Relaxed structures from a DFT study of SiHMe3 adsorbed on bare NiSi(010), in the setting Pnma, whose b is the shortest axis

They can include metastable forms and reference structures, such as a clean host or a free molecule. Learned potentials proposed many of the starting structures, and made any amorphous part.

A slab (C3H10Ni40Si41), relaxed in r2SCAN+rVV10 with the first 32 atoms held:
94
Lattice="10.1792 0 0 0 11.0949 0 0 0 28" pbc="T T F"
Si 4.181 0.468 5
Si 9.271 0.468 5
Si 1.636 2.305 5
Si 6.726 2.305 5
Ni 5.048 3.819 5
Ni 10.138 3.819 5
Ni 2.503 4.502 5
Ni 7.593 4.502 5
Si 4.181 6.016 5
Si 9.271 6.016 5
Si 1.636 7.853 5
Si 6.726 7.853 5
Ni 5.048 9.367 5
Ni 10.138 9.367 5
Ni 2.503 10.049 5
Ni 7.593 10.049 5
Ni 2.586 1.046 6.674
Ni 7.676 1.046 6.674
Ni 0.041 1.728 6.674
Ni 5.131 1.728 6.674
Si 3.453 3.242 6.674
Si 8.543 3.242 6.674
Si 0.908 5.079 6.674
Si 5.998 5.079 6.674
Ni 2.586 6.593 6.674
Ni 7.676 6.593 6.674
Ni 0.041 7.276 6.674
Ni 5.131 7.276 6.674
Si 3.453 8.79 6.674
Si 8.543 8.79 6.674
Si 0.908 10.627 6.674
Si 5.998 10.627 6.674
Si 4.175 5.861 8.21
Si 9.27 5.857 8.206
Si 1.642 8.008 8.202
Si 6.726 8.006 8.206
Ni 10.107 9.455 8.338
Si 4.168 0.559 8.415
Si 9.254 0.559 8.414
Si 1.615 2.208 8.416
Si 6.722 2.211 8.423
Ni 5.035 3.73 8.361
Ni 10.118 3.733 8.364
Ni 2.462 4.404 8.378
Ni 7.569 4.407 8.367
Ni 5.019 9.456 8.355
Ni 2.486 10.136 8.375
Ni 7.572 10.136 8.368
Ni 0.041 7.264 9.635
Ni 2.569 6.603 9.66
Ni 7.677 6.617 9.656
Ni 5.131 7.256 9.661
Si 5.973 5.156 9.919
Si 3.431 8.709 9.924
Si 8.528 8.727 9.925
Si 0.836 5.143 9.976
Ni 2.539 1.088 10.228
Ni 7.644 1.102 10.242
Ni 0.002 1.663 10.223
Ni 5.095 1.672 10.226
Si 3.518 3.315 10.153
Si 8.629 3.347 10.199
Si 0.922 10.537 10.158
Si 6.036 10.552 10.167
Ni 2.484 4.909 11.511
Ni 7.548 4.94 11.526
Ni 5.012 8.945 11.533
Si 4.141 0.029 11.632
Si 1.595 2.772 11.556
Si 6.679 2.755 11.599
Ni 4.981 4.181 11.619
Si 4.274 6.403 11.616
Si 9.332 6.458 11.572
Si 1.752 7.488 11.605
Si 6.812 7.473 11.61
Ni 10.103 8.92 11.551
Ni 2.43 9.712 11.597
Ni 7.523 9.694 11.615
Si 9.231 0.019 11.654
Ni 10.07 4.223 11.792
H 9.471 3.561 13.151
H 1.865 5.04 14.458
Si 9.882 3.821 14.625
H 0.514 6.169 14.586
H 1.353 1.967 14.676
H 9.892 1.357 14.917
C 0.899 5.211 14.937
H 7.79 5.09 14.969
C 0.396 2.175 15.16
H 7.515 3.363 15.201
C 8.219 4.177 15.387
H 1.065 5.289 16.018
H 0.561 2.164 16.241
H 8.311 4.308 16.468

A slab (C3H10Ni40Si41), relaxed in r2SCAN+rVV10 with the first 32 atoms held:
94
Lattice="10.1792 0 0 0 11.0949 0 0 0 28" pbc="T T F"
Si 4.181 0.468 5
Si 9.271 0.468 5
Si 1.636 2.305 5
Si 6.726 2.305 5
Ni 5.048 3.819 5
Ni 10.138 3.819 5
Ni 2.503 4.502 5
Ni 7.593 4.502 5
Si 4.181 6.016 5
Si 9.271 6.016 5
Si 1.636 7.853 5
Si 6.726 7.853 5
Ni 5.048 9.367 5
Ni 10.138 9.367 5
Ni 2.503 10.049 5
Ni 7.593 10.049 5
Ni 2.586 1.046 6.674
Ni 7.676 1.046 6.674
Ni 0.041 1.728 6.674
Ni 5.131 1.728 6.674
Si 3.453 3.242 6.674
Si 8.543 3.242 6.674
Si 0.908 5.079 6.674
Si 5.998 5.079 6.674
Ni 2.586 6.593 6.674
Ni 7.676 6.593 6.674
Ni 0.041 7.276 6.674
Ni 5.131 7.276 6.674
Si 3.453 8.79 6.674
Si 8.543 8.79 6.674
Si 0.908 10.627 6.674
Si 5.998 10.627 6.674
Si 4.186 5.861 8.202
Si 9.271 5.863 8.206
Si 1.636 8.011 8.206
Si 6.72 8.008 8.21
Ni 2.472 4.414 8.337
Si 4.159 0.566 8.416
Si 9.267 0.563 8.423
Si 1.62 2.215 8.414
Si 6.713 2.215 8.415
Ni 5.031 3.733 8.375
Ni 10.117 3.733 8.368
Ni 7.564 4.413 8.356
Ni 5.007 9.465 8.377
Ni 10.113 9.461 8.367
Ni 2.484 10.136 8.364
Ni 7.58 10.139 8.363
Ni 2.586 6.604 9.635
Ni 7.676 6.613 9.661
Ni 0.043 7.251 9.656
Ni 5.113 7.266 9.659
Si 0.895 5.14 9.925
Si 5.976 5.16 9.924
Si 8.518 8.712 9.919
Si 3.381 8.726 9.976
Ni 2.547 1.11 10.223
Ni 7.639 1.101 10.224
Ni 0.011 1.673 10.24
Ni 5.083 1.687 10.228
Si 3.464 3.332 10.158
Si 8.582 3.316 10.168
Si 0.994 10.523 10.197
Si 6.058 10.556 10.152
Ni 7.557 4.923 11.532
Ni 10.093 8.931 11.523
Ni 5.029 8.963 11.51
Si 4.14 0.007 11.564
Si 9.224 0.022 11.598
Si 6.686 2.744 11.63
Ni 4.975 4.155 11.595
Ni 10.069 4.174 11.616
Ni 2.469 4.948 11.552
Si 4.299 6.378 11.604
Si 9.357 6.395 11.61
Si 1.698 7.41 11.573
Si 6.819 7.469 11.615
Ni 7.526 9.691 11.615
Si 1.598 2.753 11.659
Ni 2.435 9.647 11.789
H 1.851 10.324 13.146
H 3.264 7.732 14.52
H 4.478 9.012 14.468
Si 2.188 9.969 14.621
H 3.594 0.902 14.82
H 0.252 8.443 14.785
C 3.529 8.714 14.917
H 1.891 1.295 15.066
H 9.936 10.108 15.085
C 2.664 0.553 15.276
C 0.546 9.377 15.27
H 3.676 8.616 15.998
H 0.6 9.196 16.347
H 2.816 0.519 16.358

A slab (C3H10Ni40Si41), relaxed in r2SCAN+rVV10 with the first 32 atoms held:
94
Lattice="10.1792 0 0 0 11.0949 0 0 0 28" pbc="T T F"
Si 4.181 0.468 5
Si 9.271 0.468 5
Si 1.636 2.305 5
Si 6.726 2.305 5
Ni 5.048 3.819 5
Ni 10.138 3.819 5
Ni 2.503 4.502 5
Ni 7.593 4.502 5
Si 4.181 6.016 5
Si 9.271 6.016 5
Si 1.636 7.853 5
Si 6.726 7.853 5
Ni 5.048 9.367 5
Ni 10.138 9.367 5
Ni 2.503 10.049 5
Ni 7.593 10.049 5
Ni 2.586 1.046 6.674
Ni 7.676 1.046 6.674
Ni 0.041 1.728 6.674
Ni 5.131 1.728 6.674
Si 3.453 3.242 6.674
Si 8.543 3.242 6.674
Si 0.908 5.079 6.674
Si 5.998 5.079 6.674
Ni 2.586 6.593 6.674
Ni 7.676 6.593 6.674
Ni 0.041 7.276 6.674
Ni 5.131 7.276 6.674
Si 3.453 8.79 6.674
Si 8.543 8.79 6.674
Si 0.908 10.627 6.674
Si 5.998 10.627 6.674
Si 4.186 5.861 8.213
Si 9.263 5.872 8.207
Si 1.635 8.014 8.203
Si 6.729 8 8.213
Ni 7.56 4.414 8.344
Ni 5.022 9.451 8.349
Ni 10.102 9.46 8.344
Si 4.177 0.554 8.416
Si 9.254 0.564 8.426
Si 1.612 2.216 8.399
Si 6.714 2.207 8.421
Ni 5.035 3.729 8.365
Ni 10.115 3.734 8.388
Ni 2.476 4.401 8.389
Ni 2.485 10.139 8.375
Ni 7.572 10.135 8.369
Ni 2.59 6.62 9.647
Ni 7.676 6.615 9.674
Ni 0.035 7.278 9.654
Ni 5.135 7.254 9.668
Si 5.984 5.145 9.931
Si 0.87 5.189 9.913
Si 3.441 8.719 9.924
Si 8.518 8.734 9.934
Ni 2.544 1.073 10.17
Ni 7.63 1.092 10.241
Ni 5.101 1.667 10.234
Si 3.51 3.29 10.178
Si 8.546 3.308 10.158
Si 0.912 10.548 10.163
Si 6.029 10.54 10.171
Ni 10.165 1.667 10.254
Si 1.567 2.747 11.548
Ni 2.464 4.91 11.484
Ni 7.564 4.918 11.541
Ni 5.011 8.936 11.548
Si 4.135 0.025 11.636
Ni 4.984 4.167 11.621
Ni 10.049 4.187 11.588
Si 4.263 6.388 11.608
Si 9.352 6.42 11.611
Si 1.733 7.484 11.598
Si 6.824 7.481 11.619
Ni 10.096 8.941 11.554
Ni 2.426 9.709 11.591
Ni 7.522 9.707 11.625
Si 9.227 0.041 11.688
Si 6.687 2.734 11.673
H 2.021 1.905 12.989
H 9.65 2.442 14.444
H 0.349 3.979 14.446
Si 1.91 2.063 14.549
H 3.446 3.987 14.504
H 4.339 2.472 14.688
H 1.046 10.851 14.662
H 2.804 10.872 14.846
C 0.325 2.972 14.871
C 3.44 3.01 14.996
C 1.882 0.294 15.116
H 0.158 3.067 15.948
H 3.492 3.173 16.076
H 1.765 0.249 16.203

A slab (C3H10Ni40Si41), relaxed in r2SCAN+rVV10 with the first 32 atoms held:
94
Lattice="10.1792 0 0 0 11.0949 0 0 0 28" pbc="T T F"
Si 4.181 0.468 5
Si 9.271 0.468 5
Si 1.636 2.305 5
Si 6.726 2.305 5
Ni 5.048 3.819 5
Ni 10.138 3.819 5
Ni 2.503 4.502 5
Ni 7.593 4.502 5
Si 4.181 6.016 5
Si 9.271 6.016 5
Si 1.636 7.853 5
Si 6.726 7.853 5
Ni 5.048 9.367 5
Ni 10.138 9.367 5
Ni 2.503 10.049 5
Ni 7.593 10.049 5
Ni 2.586 1.046 6.674
Ni 7.676 1.046 6.674
Ni 0.041 1.728 6.674
Ni 5.131 1.728 6.674
Si 3.453 3.242 6.674
Si 8.543 3.242 6.674
Si 0.908 5.079 6.674
Si 5.998 5.079 6.674
Ni 2.586 6.593 6.674
Ni 7.676 6.593 6.674
Ni 0.041 7.276 6.674
Ni 5.131 7.276 6.674
Si 3.453 8.79 6.674
Si 8.543 8.79 6.674
Si 0.908 10.627 6.674
Si 5.998 10.627 6.674
Si 4.186 5.859 8.201
Si 9.271 5.862 8.206
Si 1.635 8.011 8.205
Si 6.721 8.008 8.21
Ni 2.471 4.413 8.337
Si 4.16 0.566 8.414
Si 9.268 0.563 8.423
Si 1.619 2.215 8.413
Si 6.714 2.215 8.415
Ni 5.031 3.731 8.376
Ni 10.117 3.732 8.368
Ni 7.564 4.412 8.356
Ni 5.008 9.466 8.382
Ni 10.113 9.461 8.367
Ni 2.484 10.136 8.365
Ni 7.581 10.14 8.361
Ni 2.584 6.602 9.632
Ni 7.677 6.613 9.661
Ni 0.043 7.25 9.656
Ni 5.113 7.264 9.656
Si 0.894 5.139 9.926
Si 5.977 5.16 9.923
Si 8.519 8.713 9.92
Si 3.378 8.72 9.974
Ni 2.544 1.112 10.222
Ni 7.642 1.103 10.225
Ni 0.01 1.671 10.242
Ni 5.083 1.687 10.226
Si 3.463 3.333 10.159
Si 8.583 3.318 10.17
Si 0.995 10.521 10.199
Si 6.071 10.554 10.154
Ni 7.556 4.926 11.534
Ni 10.096 8.93 11.526
Ni 5.03 8.959 11.502
Si 4.133 11.089 11.532
Si 9.226 0.019 11.601
Si 6.685 2.745 11.631
Ni 4.975 4.156 11.594
Ni 10.069 4.175 11.618
Ni 2.468 4.95 11.553
Si 4.298 6.38 11.602
Si 9.357 6.396 11.611
Si 1.694 7.405 11.571
Si 6.817 7.463 11.616
Ni 7.529 9.684 11.623
Si 1.596 2.753 11.662
Ni 2.436 9.64 11.793
H 1.831 10.265 13.169
H 4.252 8.531 14.443
H 4.304 0.504 14.577
H 2.801 1.433 14.65
Si 2.33 10.093 14.63
H 2.741 7.647 14.677
C 3.305 0.537 15.02
C 3.296 8.54 14.97
H 0.083 9.217 15.167
H 0.111 10.977 15.297
C 0.681 10.068 15.501
H 3.496 8.477 16.045
H 3.425 0.643 16.101
H 0.817 9.986 16.583

A slab (C3H10Ni40Si41), relaxed in rev-vdW-DF2 with the first 32 atoms held:
94
Lattice="10.2708 0 0 0 11.1947 0 0 0 28.252" pbc="T T F"
Si 4.219 0.472 5.045
Si 9.354 0.472 5.045
Si 1.651 2.326 5.045
Si 6.787 2.326 5.045
Ni 5.093 3.853 5.045
Ni 10.229 3.853 5.045
Ni 2.526 4.543 5.045
Ni 7.661 4.543 5.045
Si 4.219 6.07 5.045
Si 9.354 6.07 5.045
Si 1.651 7.924 5.045
Si 6.787 7.924 5.045
Ni 5.093 9.451 5.045
Ni 10.229 9.451 5.045
Ni 2.526 10.139 5.045
Ni 7.661 10.139 5.045
Ni 2.609 1.055 6.734
Ni 7.745 1.055 6.734
Ni 0.041 1.744 6.734
Ni 5.177 1.744 6.734
Si 3.484 3.271 6.734
Si 8.62 3.271 6.734
Si 0.916 5.125 6.734
Si 6.052 5.125 6.734
Ni 2.609 6.652 6.734
Ni 7.745 6.652 6.734
Ni 0.041 7.341 6.734
Ni 5.177 7.341 6.734
Si 3.484 8.869 6.734
Si 8.62 8.869 6.734
Si 0.916 10.723 6.734
Si 6.052 10.723 6.734
Si 4.186 0.486 8.421
Si 9.342 0.485 8.428
Si 1.632 2.308 8.428
Si 6.769 2.316 8.418
Ni 5.081 3.843 8.414
Ni 10.214 3.836 8.414
Ni 2.511 4.527 8.402
Ni 7.643 4.526 8.419
Si 4.207 6.042 8.385
Si 9.332 6.035 8.378
Si 1.637 7.961 8.384
Si 6.761 7.952 8.388
Ni 5.065 9.469 8.43
Ni 10.218 9.473 8.427
Ni 2.51 10.154 8.408
Ni 7.649 10.158 8.404
Ni 2.601 6.665 10.007
Ni 7.733 6.673 10.034
Ni 0.025 7.318 10.008
Ni 5.156 7.328 10.044
Ni 7.733 1.079 10.125
Ni 0.036 1.712 10.141
Ni 5.161 1.728 10.105
Si 3.495 3.298 10.124
Si 8.641 3.273 10.129
Si 0.926 5.134 10.078
Si 6.054 5.143 10.089
Si 3.453 8.871 10.13
Si 8.611 8.852 10.075
Si 6.086 10.714 10.111
Ni 2.601 1.085 10.153
Si 0.98 10.694 10.159
Ni 7.632 4.597 11.641
Ni 5.079 9.398 11.632
Ni 10.187 9.371 11.623
Si 4.248 0.322 11.694
Si 9.343 0.324 11.721
Si 1.653 2.489 11.742
Si 6.787 2.46 11.735
Ni 5.054 3.909 11.66
Ni 10.19 3.924 11.662
Ni 2.49 4.62 11.659
Si 4.244 6.062 11.742
Si 9.375 6.07 11.73
Si 1.635 7.855 11.718
Si 6.812 7.921 11.745
Ni 7.62 10.073 11.667
Ni 2.487 10.036 11.825
H 1.943 10.704 13.25
H 4.426 9.108 14.522
H 3.035 8.001 14.614
Si 2.289 10.383 14.738
H 4.001 0.994 14.869
C 3.451 8.941 15.005
H 0.149 9.145 15.002
H 2.368 1.649 15.139
H 10.177 10.888 15.261
C 3.03 0.796 15.35
C 0.591 10.048 15.453
H 3.622 8.817 16.088
H 3.197 0.752 16.438
H 0.651 9.893 16.541

A slab (C3H10Ni40Si41), relaxed in vdW-DF2 with the first 32 atoms held:
94
Lattice="10.5823 0 0 0 11.5342 0 0 0 29.1088" pbc="T T F"
Si 4.347 0.486 5.198
Si 9.638 0.486 5.198
Si 1.701 2.396 5.198
Si 6.992 2.396 5.198
Ni 5.248 3.97 5.198
Ni 10.54 3.97 5.198
Ni 2.602 4.68 5.198
Ni 7.894 4.68 5.198
Si 4.347 6.254 5.198
Si 9.638 6.254 5.198
Si 1.701 8.164 5.198
Si 6.992 8.164 5.198
Ni 5.248 9.738 5.198
Ni 10.54 9.738 5.198
Ni 2.602 10.447 5.198
Ni 7.894 10.447 5.198
Ni 2.688 1.087 6.938
Ni 7.98 1.087 6.938
Ni 0.043 1.796 6.938
Ni 5.334 1.796 6.938
Si 3.59 3.37 6.938
Si 8.881 3.37 6.938
Si 0.944 5.28 6.938
Si 6.236 5.28 6.938
Ni 2.688 6.854 6.938
Ni 7.98 6.854 6.938
Ni 0.043 7.564 6.938
Ni 5.334 7.564 6.938
Si 3.59 9.138 6.938
Si 8.881 9.138 6.938
Si 0.944 11.048 6.938
Si 6.236 11.048 6.938
Si 4.295 0.467 8.64
Si 9.609 0.468 8.648
Si 6.965 2.42 8.642
Si 4.314 6.23 8.643
Si 9.6 6.222 8.632
Si 1.668 8.198 8.64
Si 6.948 8.191 8.642
Si 1.668 2.408 8.656
Ni 5.253 4.001 8.663
Ni 10.543 3.993 8.663
Ni 2.606 4.647 8.656
Ni 7.896 4.647 8.669
Ni 5.24 9.774 8.678
Ni 10.547 9.775 8.68
Ni 2.601 10.42 8.659
Ni 7.897 10.426 8.652
Ni 5.304 1.754 10.339
Ni 2.653 6.903 10.343
Ni 0.002 7.506 10.344
Ni 2.664 1.143 10.415
Ni 7.954 1.139 10.381
Ni 0.02 1.734 10.392
Si 3.611 3.343 10.399
Si 8.914 3.323 10.404
Si 0.972 5.317 10.388
Si 6.249 5.33 10.394
Ni 7.942 6.905 10.365
Ni 5.287 7.52 10.381
Si 3.578 9.113 10.439
Si 8.885 9.088 10.376
Si 1.018 11.068 10.437
Si 6.278 11.088 10.388
Ni 5.228 4 11.926
Ni 10.52 4.01 11.931
Ni 2.583 4.675 11.935
Ni 7.871 4.662 11.914
Ni 10.505 9.726 11.894
Ni 5.244 9.755 11.914
Ni 7.873 10.406 11.932
Si 4.378 0.362 12.012
Si 1.657 8.21 12.05
Si 9.618 0.346 12.052
Si 1.687 2.537 12.082
Si 6.977 2.518 12.064
Si 4.336 6.148 12.079
Si 9.62 6.148 12.055
Si 6.983 8.261 12.075
Ni 2.586 10.386 12.085
H 2.205 10.891 13.796
Si 2.287 10.827 15.317
H 2.921 8.412 15.397
H 4.361 9.435 15.354
H 4.07 1.04 15.452
H 2.466 1.778 15.529
H 0.053 9.728 15.512
H 10.475 11.485 15.592
C 3.356 9.342 15.775
C 3.063 0.925 15.863
C 0.506 10.639 15.913
H 3.451 9.253 16.861
H 3.138 0.972 16.954
H 0.464 10.586 17.005
